Relaxed structures from a DFT study of MoO2Cl2 adsorbed on fluorinated rutile SnO2(110), with 4.7 terminal F and 4.7 bridging F per nm²

They can include metastable forms and reference structures, such as a clean host or a free molecule. Learned potentials proposed many of the starting structures, and made any amorphous part.

A slab (Cl2F24MoO86Sn48), relaxed in r2SCAN+rVV10 with the first 78 atoms held:
161
Lattice="11.7086 0 0 4.0184 10.9974 0 0 0 35" pbc="T T F"
F 2.622 1.834 5.001
F 5.241 3.667 5.001
F 7.865 5.499 5.001
F 10.487 7.33 5.001
F 13.108 9.16 5.001
F 4.019 10.996 5
F 7.162 0.92 5.77
F 9.783 2.751 5.77
F 12.404 4.586 5.769
F 3.317 6.419 5.77
F 5.939 8.251 5.77
F 8.559 10.085 5.769
Sn 11.705 0.003 6.897
Sn 2.618 1.837 6.897
Sn 5.239 3.67 6.898
Sn 7.86 5.502 6.898
Sn 10.481 7.336 6.897
Sn 13.102 9.168 6.897
O 9.626 0.186 7.003
O 4.697 1.655 7.011
O 12.247 2.019 7.004
O 7.318 3.487 7.01
O 3.159 3.853 7.006
O 9.939 5.321 7.011
O 5.781 5.686 7.006
O 12.559 7.154 7.012
O 8.402 7.519 7.005
O 3.473 8.987 7.01
O 11.023 9.352 7.005
O 6.094 10.82 7.011
Sn 5.851 0.004 7.1
Sn 8.472 1.837 7.101
Sn 11.093 3.67 7.098
Sn 13.714 5.503 7.1
Sn 4.627 7.336 7.1
Sn 7.248 9.169 7.099
O 7.161 0.921 8.353
O 9.782 2.755 8.352
O 12.402 4.587 8.352
O 3.316 6.42 8.352
O 5.937 8.254 8.352
O 8.558 10.087 8.352
O 11.704 0.006 8.982
O 2.617 1.838 8.983
O 5.239 3.671 8.984
O 7.86 5.503 8.984
O 10.481 7.336 8.983
O 13.102 9.17 8.983
Sn 1.308 0.92 10.277
Sn 3.929 2.753 10.277
Sn 6.55 4.586 10.278
Sn 9.171 6.419 10.278
Sn 11.792 8.252 10.277
Sn 14.413 10.085 10.277
O 9.217 0.771 10.363
Sn 7.162 0.921 10.416
O 5.106 1.071 10.364
O 11.839 2.604 10.364
Sn 9.783 2.753 10.415
O 7.727 2.903 10.363
O 2.751 4.437 10.364
Sn 12.404 4.586 10.414
O 10.348 4.736 10.364
O 5.373 6.27 10.362
Sn 3.317 6.42 10.415
O 12.969 6.569 10.362
O 7.994 8.103 10.363
Sn 5.938 8.252 10.415
O 3.882 8.402 10.363
O 10.614 9.936 10.362
Sn 8.559 10.085 10.415
O 6.503 10.235 10.362
O 11.706 0.004 11.594
O 2.618 1.837 11.595
O 5.239 3.671 11.595
O 7.86 5.504 11.595
O 10.482 7.336 11.595
O 13.102 9.169 11.594
O 7.158 0.913 12.439
O 9.789 2.754 12.437
O 12.419 4.595 12.449
O 3.317 6.413 12.457
O 5.944 8.25 12.457
O 8.548 10.075 12.45
Sn 2.618 1.84 13.619
Sn 5.241 3.667 13.632
Sn 7.863 5.5 13.632
Sn 10.479 7.337 13.62
O 9.643 0.163 13.661
O 4.671 1.686 13.661
Sn 8.471 1.837 13.734
O 12.267 1.977 13.708
O 7.296 3.52 13.663
Sn 11.102 3.676 13.736
O 3.187 3.823 13.689
O 9.919 5.355 13.66
O 5.808 5.648 13.696
O 12.54 7.193 13.72
O 8.421 7.483 13.689
O 3.454 9.013 13.658
Sn 13.118 9.177 13.675
O 11.056 9.318 13.711
O 6.064 10.852 13.72
Sn 9.861 10.996 13.742
Sn 15.711 10.99 13.674
Sn 13.72 5.508 13.788
Sn 4.629 7.334 13.766
Sn 7.242 9.165 13.787
O 7.126 0.96 15.017
O 9.759 2.802 15.011
O 12.399 4.562 15.054
O 3.329 6.428 15.073
O 5.926 8.244 15.073
O 8.582 10.079 15.055
O 2.662 1.847 15.671
O 5.266 3.647 15.701
O 7.874 5.472 15.701
O 10.46 7.291 15.674
O 13.168 9.204 15.763
O 15.669 10.95 15.76
O 9.216 0.779 16.837
Sn 1.346 0.891 16.856
Sn 11.806 8.206 16.859
O 11.854 2.544 17.007
Sn 3.95 2.747 16.96
O 2.796 4.389 17.039
Sn 6.544 4.596 16.957
Sn 9.169 6.397 16.963
O 12.94 6.525 16.965
O 8.024 8.045 17.039
O 10.667 9.897 17.01
O 6.552 10.247 16.969
Sn 7.17 0.912 17.065
O 5.117 1.096 17.087
Sn 9.789 2.74 17.054
O 7.712 2.938 17.101
Sn 12.427 4.541 17.14
O 10.314 4.727 17.103
O 5.389 6.245 17.056
O 3.848 8.452 17.147
Sn 8.594 10.05 17.142
Sn 3.302 6.434 17.161
Sn 5.931 8.269 17.161
Sn 14.384 10.125 17.269
F 2.629 1.82 18.238
F 10.495 7.315 18.241
F 5.255 3.667 18.294
F 7.855 5.492 18.297
F 13.027 8.816 18.309
F 4.356 10.975 18.308
F 7.358 0.848 19.011
F 9.826 2.476 19.022
F 12.386 4.506 19.041
F 8.637 10.071 19.043
F 3.277 6.36 19.058
F 6.006 8.265 19.058
O 13.847 10.853 19.194
Mo 9.229 0.897 20.501
Cl 7.962 2.713 21.126
O 10.585 1.168 21.413
Cl 12.149 10.375 21.713

A slab (Cl2F24MoO86Sn48), relaxed in r2SCAN+rVV10 with the first 78 atoms held:
161
Lattice="11.7086 0 0 4.0184 10.9974 0 0 0 35" pbc="T T F"
F 2.622 1.834 5.001
F 5.241 3.667 5.001
F 7.865 5.499 5.001
F 10.487 7.33 5.001
F 13.108 9.16 5.001
F 4.019 10.996 5
F 7.162 0.92 5.77
F 9.783 2.751 5.77
F 12.404 4.586 5.769
F 3.317 6.419 5.77
F 5.939 8.251 5.77
F 8.559 10.085 5.769
Sn 11.705 0.003 6.897
Sn 2.618 1.837 6.897
Sn 5.239 3.67 6.898
Sn 7.86 5.502 6.898
Sn 10.481 7.336 6.897
Sn 13.102 9.168 6.897
O 9.626 0.186 7.003
O 4.697 1.655 7.011
O 12.247 2.019 7.004
O 7.318 3.487 7.01
O 3.159 3.853 7.006
O 9.939 5.321 7.011
O 5.781 5.686 7.006
O 12.559 7.154 7.012
O 8.402 7.519 7.005
O 3.473 8.987 7.01
O 11.023 9.352 7.005
O 6.094 10.82 7.011
Sn 5.851 0.004 7.1
Sn 8.472 1.837 7.101
Sn 11.093 3.67 7.098
Sn 13.714 5.503 7.1
Sn 4.627 7.336 7.1
Sn 7.248 9.169 7.099
O 7.161 0.921 8.353
O 9.782 2.755 8.352
O 12.402 4.587 8.352
O 3.316 6.42 8.352
O 5.937 8.254 8.352
O 8.558 10.087 8.352
O 11.704 0.006 8.982
O 2.617 1.838 8.983
O 5.239 3.671 8.984
O 7.86 5.503 8.984
O 10.481 7.336 8.983
O 13.102 9.17 8.983
Sn 1.308 0.92 10.277
Sn 3.929 2.753 10.277
Sn 6.55 4.586 10.278
Sn 9.171 6.419 10.278
Sn 11.792 8.252 10.277
Sn 14.413 10.085 10.277
O 9.217 0.771 10.363
Sn 7.162 0.921 10.416
O 5.106 1.071 10.364
O 11.839 2.604 10.364
Sn 9.783 2.753 10.415
O 7.727 2.903 10.363
O 2.751 4.437 10.364
Sn 12.404 4.586 10.414
O 10.348 4.736 10.364
O 5.373 6.27 10.362
Sn 3.317 6.42 10.415
O 12.969 6.569 10.362
O 7.994 8.103 10.363
Sn 5.938 8.252 10.415
O 3.882 8.402 10.363
O 10.614 9.936 10.362
Sn 8.559 10.085 10.415
O 6.503 10.235 10.362
O 11.706 0.004 11.594
O 2.618 1.837 11.595
O 5.239 3.671 11.595
O 7.86 5.504 11.595
O 10.482 7.336 11.595
O 13.102 9.169 11.594
O 7.163 0.921 12.452
O 9.784 2.754 12.454
O 12.402 4.585 12.453
O 3.319 6.421 12.453
O 5.936 8.251 12.454
O 8.558 10.084 12.451
Sn 11.706 0.004 13.626
Sn 2.621 1.839 13.637
Sn 5.237 3.668 13.637
Sn 7.86 5.503 13.627
Sn 10.484 7.337 13.637
Sn 13.1 9.167 13.636
O 9.649 0.152 13.686
O 4.676 1.685 13.675
O 12.272 1.986 13.691
O 7.294 3.52 13.686
O 3.183 3.82 13.68
O 9.917 5.354 13.691
O 5.804 5.651 13.691
O 12.538 7.186 13.68
O 8.427 7.485 13.687
O 3.449 9.019 13.69
O 11.045 9.32 13.675
O 6.072 10.853 13.686
Sn 5.851 0.004 13.763
Sn 8.472 1.837 13.766
Sn 11.094 3.67 13.776
Sn 13.715 5.503 13.768
Sn 4.628 7.336 13.776
Sn 7.249 9.169 13.766
O 7.16 0.919 15.062
O 9.775 2.748 15.066
O 12.406 4.588 15.064
O 3.314 6.418 15.064
O 5.946 8.258 15.066
O 8.561 10.086 15.062
O 11.706 0.003 15.686
O 2.638 1.834 15.701
O 5.235 3.65 15.701
O 7.861 5.502 15.687
O 10.487 7.354 15.701
O 13.084 9.17 15.701
Sn 1.304 0.924 16.933
Sn 6.548 4.59 16.934
Sn 9.174 6.414 16.934
Sn 14.418 10.081 16.933
O 11.852 2.57 17.022
Sn 3.928 2.754 16.993
O 2.774 4.405 17.046
O 10.321 4.758 17.023
O 5.4 6.246 17.022
O 12.948 6.6 17.046
Sn 11.793 8.25 16.993
O 3.87 8.434 17.023
O 9.225 0.731 17.063
Sn 7.162 0.92 17.141
O 5.087 1.096 17.058
O 7.693 2.923 17.064
O 8.028 8.082 17.063
O 10.634 9.908 17.057
Sn 8.559 10.084 17.14
O 6.496 10.273 17.064
Sn 9.782 2.752 17.152
Sn 12.402 4.584 17.15
Sn 3.319 6.42 17.15
Sn 5.939 8.252 17.152
F 11.706 0.004 18.26
F 2.558 1.853 18.267
F 5.245 3.731 18.267
F 7.861 5.502 18.261
F 10.477 7.273 18.267
F 13.163 9.152 18.267
F 9.761 2.736 19.047
F 12.388 4.573 19.045
F 3.335 6.43 19.045
F 5.961 8.267 19.047
F 7.094 0.871 19.08
F 8.627 10.13 19.079
Cl 4.57 1.833 20.411
Cl 11.15 9.168 20.412
Mo 5.849 0.001 21.061
O 6.929 0.756 22.086
O 8.786 10.242 22.082

A slab (Cl2F24MoO86Sn48), relaxed in r2SCAN+rVV10 with the first 78 atoms held:
161
Lattice="11.7086 0 0 4.0184 10.9974 0 0 0 35" pbc="T T F"
F 2.622 1.834 5.001
F 5.241 3.667 5.001
F 7.865 5.499 5.001
F 10.487 7.33 5.001
F 13.108 9.16 5.001
F 4.019 10.996 5
F 7.162 0.92 5.77
F 9.783 2.751 5.77
F 12.404 4.586 5.769
F 3.317 6.419 5.77
F 5.939 8.251 5.77
F 8.559 10.085 5.769
Sn 11.705 0.003 6.897
Sn 2.618 1.837 6.897
Sn 5.239 3.67 6.898
Sn 7.86 5.502 6.898
Sn 10.481 7.336 6.897
Sn 13.102 9.168 6.897
O 9.626 0.186 7.003
O 4.697 1.655 7.011
O 12.247 2.019 7.004
O 7.318 3.487 7.01
O 3.159 3.853 7.006
O 9.939 5.321 7.011
O 5.781 5.686 7.006
O 12.559 7.154 7.012
O 8.402 7.519 7.005
O 3.473 8.987 7.01
O 11.023 9.352 7.005
O 6.094 10.82 7.011
Sn 5.851 0.004 7.1
Sn 8.472 1.837 7.101
Sn 11.093 3.67 7.098
Sn 13.714 5.503 7.1
Sn 4.627 7.336 7.1
Sn 7.248 9.169 7.099
O 7.161 0.921 8.353
O 9.782 2.755 8.352
O 12.402 4.587 8.352
O 3.316 6.42 8.352
O 5.937 8.254 8.352
O 8.558 10.087 8.352
O 11.704 0.006 8.982
O 2.617 1.838 8.983
O 5.239 3.671 8.984
O 7.86 5.503 8.984
O 10.481 7.336 8.983
O 13.102 9.17 8.983
Sn 1.308 0.92 10.277
Sn 3.929 2.753 10.277
Sn 6.55 4.586 10.278
Sn 9.171 6.419 10.278
Sn 11.792 8.252 10.277
Sn 14.413 10.085 10.277
O 9.217 0.771 10.363
Sn 7.162 0.921 10.416
O 5.106 1.071 10.364
O 11.839 2.604 10.364
Sn 9.783 2.753 10.415
O 7.727 2.903 10.363
O 2.751 4.437 10.364
Sn 12.404 4.586 10.414
O 10.348 4.736 10.364
O 5.373 6.27 10.362
Sn 3.317 6.42 10.415
O 12.969 6.569 10.362
O 7.994 8.103 10.363
Sn 5.938 8.252 10.415
O 3.882 8.402 10.363
O 10.614 9.936 10.362
Sn 8.559 10.085 10.415
O 6.503 10.235 10.362
O 11.706 0.004 11.594
O 2.618 1.837 11.595
O 5.239 3.671 11.595
O 7.86 5.504 11.595
O 10.482 7.336 11.595
O 13.102 9.169 11.594
O 7.165 0.916 12.452
O 9.787 2.751 12.453
O 12.405 4.584 12.453
O 3.318 6.418 12.453
O 5.94 8.25 12.454
O 8.56 10.08 12.453
Sn 11.707 0.002 13.631
Sn 2.621 1.836 13.634
Sn 5.241 3.668 13.638
Sn 7.861 5.5 13.634
Sn 10.483 7.334 13.632
Sn 13.104 9.167 13.631
O 9.651 0.153 13.687
O 4.676 1.685 13.677
O 12.272 1.985 13.692
O 7.297 3.518 13.677
O 3.184 3.818 13.689
O 9.916 5.352 13.681
O 5.805 5.651 13.689
O 12.539 7.186 13.681
O 8.426 7.484 13.692
O 3.45 9.018 13.68
O 11.047 9.317 13.688
O 6.072 10.852 13.681
Sn 5.85 0.002 13.766
Sn 8.475 1.837 13.766
Sn 11.094 3.669 13.773
Sn 13.715 5.502 13.77
Sn 4.628 7.335 13.771
Sn 7.249 9.168 13.773
O 7.16 0.924 15.057
O 9.777 2.757 15.066
O 12.398 4.593 15.064
O 3.314 6.422 15.064
O 5.933 8.26 15.065
O 8.558 10.092 15.067
O 2.632 1.825 15.696
O 5.251 3.653 15.701
O 7.867 5.486 15.697
O 10.489 7.327 15.694
O 13.108 9.161 15.694
O 4.021 10.991 15.694
Sn 1.308 0.918 16.943
Sn 9.173 6.418 16.944
Sn 11.797 8.247 16.947
Sn 14.416 10.079 16.947
O 9.239 0.732 17.029
O 11.862 2.569 17.023
Sn 3.928 2.748 16.963
O 2.768 4.4 17.024
Sn 6.555 4.585 16.963
O 5.402 6.241 17.024
O 8.019 8.069 17.023
O 10.645 9.902 17.029
Sn 7.167 0.913 17.132
O 5.095 1.101 17.063
O 7.702 2.924 17.063
O 10.324 4.763 17.057
Sn 3.323 6.41 17.149
O 12.95 6.599 17.053
O 3.86 8.43 17.053
O 6.485 10.267 17.057
Sn 9.786 2.749 17.154
Sn 12.405 4.582 17.15
Sn 5.941 8.25 17.151
Sn 8.562 10.081 17.154
F 11.702 0.005 18.275
F 2.597 1.84 18.274
F 5.183 3.75 18.255
F 7.865 5.524 18.274
F 10.482 7.339 18.275
F 13.101 9.171 18.279
F 12.412 4.569 19.048
F 3.335 6.393 19.047
F 5.952 8.24 19.049
F 7.216 0.844 19.05
F 9.823 2.687 19.051
F 8.608 10.025 19.051
O 4.854 1.842 20.148
O 7.088 3.404 20.149
Mo 6.176 2.329 21.071
Cl 7.353 0.646 21.994
Cl 5.354 3.505 22.79
